Relaxed structures: Pm-3m VIr3(100) on P63/mmc La(0001)

5 cells of VIr3(100) on 6 of La(0001), with [010] along [11-20]; the film is strained by +2.6% and −1.3% in the plane and −0.3% along its normal. The learned potential PET-MAD placed the film on the substrate, for up to three pairs of terminations. DFT then relaxed up to 6 Å on each side of the interface, with the rest of the substrate held and the rest of the film rigid, and the same atoms of each slab alone.

The interface (60 Ir, 24 La and 20 V atoms), relaxed in r2SCAN+rVV10:
104
Lattice="3.7503 0 0 0 19.487 0 0 0 38.4" pbc="T T F"
La 0.004 2.159 7.08
La 1.879 5.407 7.08
La 0.004 8.655 7.08
La 1.879 11.903 7.08
La 0.004 15.15 7.08
La 1.879 18.398 7.08
La 1.887 3.236 9.849
La 0.012 6.484 9.849
La 1.887 9.732 9.849
La 0.012 12.98 9.849
La 1.887 16.228 9.849
La 0.012 19.475 9.849
La 3.601 1.973 12.931
La 2.201 5.141 12.899
La 1.706 11.717 12.883
La 2.116 18.358 12.915
La 0.153 8.455 12.978
La 0.212 14.993 12.962
La 2.111 8.492 15.899
La 3.328 11.695 15.877
La 2.145 14.902 15.896
La 1.303 1.931 15.999
La 0.462 5.393 15.978
La 0.425 17.974 15.977
Ir 0.855 0.007 18.308
Ir 2.764 1.932 18.337
Ir 0.855 3.855 18.305
Ir 2.682 5.832 18.297
Ir 0.818 7.747 18.273
Ir 2.756 9.729 18.332
Ir 0.879 11.672 18.281
Ir 2.755 13.621 18.323
Ir 0.819 15.602 18.277
Ir 2.68 17.519 18.297
V 0.827 5.838 20.029
V 0.859 9.725 20.016
V 0.86 13.626 20.012
V 0.826 17.512 20.03
V 0.867 1.931 20.073
Ir 2.723 3.893 20.117
Ir 2.7 7.774 20.113
Ir 2.744 11.68 20.125
Ir 2.701 15.577 20.113
Ir 2.721 19.458 20.119
Ir 2.713 1.933 22.035
Ir 0.845 3.876 22.033
Ir 2.721 5.831 22.037
Ir 0.84 7.769 22.029
Ir 2.719 9.727 22.041
Ir 0.85 11.675 22.032
Ir 2.718 13.625 22.042
Ir 0.84 15.583 22.03
Ir 2.721 17.521 22.036
Ir 0.845 19.479 22.034
V 0.844 1.933 23.889
Ir 2.719 3.882 23.889
V 0.844 5.83 23.889
Ir 2.719 7.779 23.889
V 0.844 9.728 23.889
Ir 2.719 11.676 23.889
V 0.844 13.625 23.889
Ir 2.719 15.574 23.889
V 0.844 17.523 23.889
Ir 2.719 19.471 23.889
Ir 2.719 1.933 25.783
Ir 0.844 3.882 25.783
Ir 2.719 5.83 25.783
Ir 0.844 7.779 25.783
Ir 2.719 9.728 25.783
Ir 0.844 11.676 25.783
Ir 2.719 13.625 25.783
Ir 0.844 15.574 25.783
Ir 2.719 17.523 25.783
Ir 0.844 19.471 25.783
V 0.847 1.931 27.602
V 0.847 5.828 27.602
V 0.847 9.725 27.602
V 0.847 13.623 27.602
V 0.847 17.52 27.602
Ir 2.718 3.88 27.689
Ir 2.718 7.777 27.689
Ir 2.718 11.675 27.689
Ir 2.718 15.572 27.689
Ir 2.718 19.469 27.689
Ir 2.719 1.931 29.6
Ir 0.846 3.878 29.611
Ir 2.719 5.828 29.6
Ir 0.846 7.775 29.611
Ir 2.719 9.726 29.6
Ir 0.846 11.673 29.611
Ir 2.719 13.623 29.6
Ir 0.846 15.57 29.611
Ir 2.719 17.521 29.6
Ir 0.846 19.468 29.611
V 0.85 1.933 31.352
V 0.85 5.83 31.352
V 0.85 9.727 31.352
V 0.85 13.625 31.352
V 0.85 17.522 31.352
Ir 2.72 3.877 31.468
Ir 2.72 7.774 31.468
Ir 2.72 11.671 31.468
Ir 2.72 15.569 31.468
Ir 2.72 19.466 31.468

The strained slab of Pm-3m VIr3(100) alone (60 Ir and 20 V atoms), relaxed in r2SCAN+rVV10:
80
Lattice="3.7503 0 0 0 19.487 0 0 0 26.88" pbc="T T F"
Ir 2.715 1.933 6.906
Ir 0.839 3.881 6.889
Ir 2.715 5.83 6.906
Ir 0.839 7.779 6.889
Ir 2.715 9.728 6.906
Ir 0.839 11.676 6.889
Ir 2.715 13.625 6.906
Ir 0.839 15.574 6.889
Ir 2.715 17.522 6.906
Ir 0.839 19.471 6.889
V 0.84 1.932 8.534
V 0.84 5.83 8.533
V 0.84 9.727 8.533
V 0.84 13.624 8.533
V 0.84 17.522 8.533
Ir 2.714 3.882 8.684
Ir 2.715 7.779 8.685
Ir 2.715 11.677 8.684
Ir 2.715 15.574 8.684
Ir 2.715 19.471 8.684
Ir 2.715 1.933 10.602
Ir 0.84 3.882 10.595
Ir 2.715 5.83 10.602
Ir 0.84 7.779 10.595
Ir 2.715 9.728 10.602
Ir 0.84 11.677 10.595
Ir 2.715 13.625 10.602
Ir 0.84 15.574 10.595
Ir 2.715 17.523 10.602
Ir 0.84 19.472 10.595
V 0.84 1.933 12.44
Ir 2.715 3.882 12.44
V 0.84 5.83 12.44
Ir 2.715 7.779 12.44
V 0.84 9.728 12.44
Ir 2.715 11.676 12.44
V 0.84 13.625 12.44
Ir 2.715 15.574 12.44
V 0.84 17.523 12.44
Ir 2.715 19.471 12.44
Ir 2.715 1.933 14.334
Ir 0.84 3.882 14.334
Ir 2.715 5.83 14.334
Ir 0.84 7.779 14.334
Ir 2.715 9.728 14.334
Ir 0.84 11.676 14.334
Ir 2.715 13.625 14.334
Ir 0.84 15.574 14.334
Ir 2.715 17.523 14.334
Ir 0.84 19.471 14.334
V 0.843 1.931 16.153
Ir 2.713 3.88 16.24
V 0.843 5.828 16.153
Ir 2.713 7.777 16.24
V 0.843 9.725 16.153
Ir 2.713 11.675 16.24
V 0.843 13.623 16.153
Ir 2.713 15.572 16.24
V 0.843 17.52 16.153
Ir 2.713 19.469 16.24
Ir 2.715 1.931 18.151
Ir 0.841 3.878 18.162
Ir 2.715 5.829 18.151
Ir 0.841 7.775 18.162
Ir 2.715 9.726 18.151
Ir 0.841 11.673 18.162
Ir 2.715 13.623 18.151
Ir 0.841 15.57 18.162
Ir 2.715 17.521 18.151
Ir 0.841 19.468 18.162
V 0.846 1.933 19.903
V 0.846 5.83 19.903
V 0.846 9.727 19.903
V 0.846 13.625 19.903
V 0.846 17.522 19.903
Ir 2.716 3.877 20.019
Ir 2.716 7.774 20.019
Ir 2.716 11.672 20.019
Ir 2.716 15.569 20.019
Ir 2.716 19.466 20.019

The interface (60 Ir, 24 La and 20 V atoms), relaxed in r2SCAN+rVV10:
104
Lattice="3.7503 0 0 0 19.487 0 0 0 38.4" pbc="T T F"
La 0.004 2.159 7.059
La 1.879 5.407 7.059
La 0.004 8.655 7.059
La 1.879 11.903 7.059
La 0.004 15.15 7.059
La 1.879 18.398 7.059
La 1.887 3.236 9.828
La 0.012 6.484 9.828
La 1.887 9.732 9.828
La 0.012 12.98 9.828
La 1.887 16.228 9.828
La 0.012 19.475 9.828
La 2.001 0.942 12.823
La 0.055 4.148 12.774
La 1.908 7.433 12.812
La 3.707 10.685 12.807
La 1.985 13.95 12.804
La 3.691 17.128 12.814
La 0.438 0.057 15.914
La 3.539 6.577 15.868
La 1.81 9.771 15.924
La 0.456 12.963 15.899
La 2.277 3.276 15.956
La 1.862 16.203 16
Ir 0.935 2.779 18.272
Ir 1.024 6.731 18.29
Ir 0.93 10.632 18.327
Ir 0.987 14.51 18.28
Ir 1.014 18.374 18.298
V 2.786 0.908 18.431
V 2.884 4.793 18.445
V 2.937 8.629 18.42
V 2.789 12.508 18.428
V 2.93 16.471 18.475
Ir 0.979 0.857 20.186
Ir 2.836 2.819 20.167
Ir 0.985 4.756 20.164
Ir 2.88 6.707 20.182
Ir 0.989 8.66 20.196
Ir 2.836 10.597 20.185
Ir 0.969 12.564 20.2
Ir 2.854 14.494 20.157
Ir 0.989 16.444 20.221
Ir 2.869 18.413 20.169
V 2.85 0.862 22.146
Ir 0.973 2.814 22.09
V 2.859 4.761 22.148
Ir 0.993 6.705 22.096
V 2.861 8.662 22.146
Ir 0.975 10.608 22.1
V 2.85 12.552 22.143
Ir 0.98 14.5 22.097
V 2.865 16.449 22.149
Ir 0.986 18.404 22.097
Ir 0.982 0.863 23.984
Ir 2.857 2.811 23.984
Ir 0.982 4.76 23.984
Ir 2.857 6.709 23.984
Ir 0.982 8.657 23.984
Ir 2.857 10.606 23.984
Ir 0.982 12.555 23.984
Ir 2.857 14.503 23.984
Ir 0.982 16.452 23.984
Ir 2.857 18.401 23.984
V 2.857 0.863 25.878
Ir 0.982 2.811 25.878
V 2.857 4.76 25.878
Ir 0.982 6.709 25.878
V 2.857 8.657 25.878
Ir 0.982 10.606 25.878
V 2.857 12.555 25.878
Ir 0.982 14.503 25.878
V 2.857 16.452 25.878
Ir 0.982 18.401 25.878
Ir 0.981 0.863 27.737
Ir 0.981 4.761 27.737
Ir 0.981 8.658 27.737
Ir 0.981 12.555 27.737
Ir 0.981 16.453 27.737
Ir 2.856 2.811 27.751
Ir 2.856 6.708 27.751
Ir 2.856 10.606 27.751
Ir 2.856 14.503 27.751
Ir 2.856 18.401 27.751
V 2.862 0.865 29.739
Ir 0.98 2.81 29.666
V 2.862 4.762 29.739
Ir 0.98 6.707 29.666
V 2.862 8.659 29.739
Ir 0.98 10.605 29.666
V 2.862 12.557 29.739
Ir 0.98 14.502 29.666
V 2.862 16.454 29.739
Ir 0.98 18.399 29.666
Ir 0.988 0.862 31.422
Ir 0.988 4.759 31.422
Ir 0.988 8.657 31.422
Ir 0.988 12.554 31.422
Ir 0.988 16.452 31.422
Ir 2.858 2.812 31.461
Ir 2.858 6.71 31.461
Ir 2.858 10.607 31.461
Ir 2.858 14.504 31.461
Ir 2.858 18.402 31.461

The strained slab of Pm-3m VIr3(100) alone (60 Ir and 20 V atoms), relaxed in r2SCAN+rVV10:
80
Lattice="3.7503 0 0 0 19.487 0 0 0 26.88" pbc="T T F"
Ir 1.061 2.85 6.921
Ir 1.061 6.747 6.921
Ir 1.061 10.645 6.921
Ir 1.061 14.542 6.921
Ir 1.061 18.439 6.921
V 2.937 0.903 6.983
V 2.937 4.8 6.983
V 2.937 8.697 6.983
V 2.937 12.594 6.984
V 2.937 16.493 6.984
Ir 1.062 0.902 8.745
Ir 2.937 2.85 8.741
Ir 1.062 4.799 8.745
Ir 2.937 6.747 8.741
Ir 1.062 8.697 8.745
Ir 2.937 10.645 8.741
Ir 1.062 12.594 8.745
Ir 2.937 14.542 8.741
Ir 1.062 16.491 8.745
Ir 2.937 18.439 8.741
V 2.937 0.903 10.709
Ir 1.061 2.851 10.663
V 2.937 4.801 10.709
Ir 1.061 6.748 10.663
V 2.937 8.698 10.709
Ir 1.061 10.645 10.663
V 2.937 12.596 10.709
Ir 1.061 14.543 10.663
V 2.937 16.493 10.709
Ir 1.061 18.44 10.663
Ir 1.061 0.902 12.544
Ir 2.937 2.851 12.544
Ir 1.061 4.8 12.544
Ir 2.937 6.748 12.544
Ir 1.061 8.697 12.544
Ir 2.937 10.646 12.544
Ir 1.061 12.594 12.544
Ir 2.937 14.543 12.544
Ir 1.061 16.492 12.544
Ir 2.937 18.441 12.544
V 2.937 0.902 14.438
Ir 1.061 2.851 14.438
V 2.937 4.8 14.438
Ir 1.061 6.748 14.438
V 2.937 8.697 14.438
Ir 1.061 10.646 14.438
V 2.937 12.594 14.438
Ir 1.061 14.543 14.438
V 2.937 16.492 14.438
Ir 1.061 18.441 14.438
Ir 1.06 0.903 16.297
Ir 2.936 2.851 16.311
Ir 1.06 4.8 16.297
Ir 2.936 6.748 16.311
Ir 1.06 8.698 16.297
Ir 2.936 10.645 16.311
Ir 1.06 12.595 16.297
Ir 2.936 14.543 16.311
Ir 1.06 16.492 16.297
Ir 2.936 18.44 16.311
Ir 1.06 2.849 18.226
Ir 1.06 6.747 18.226
Ir 1.06 10.644 18.226
Ir 1.06 14.542 18.226
Ir 1.06 18.439 18.226
V 2.942 0.904 18.299
V 2.942 4.802 18.299
V 2.942 8.699 18.299
V 2.942 12.597 18.299
V 2.942 16.494 18.299
Ir 1.068 0.902 19.982
Ir 2.938 2.852 20.021
Ir 1.068 4.799 19.982
Ir 2.938 6.749 20.021
Ir 1.068 8.697 19.982
Ir 2.938 10.647 20.021
Ir 1.068 12.594 19.982
Ir 2.938 14.544 20.021
Ir 1.068 16.491 19.982
Ir 2.938 18.441 20.021
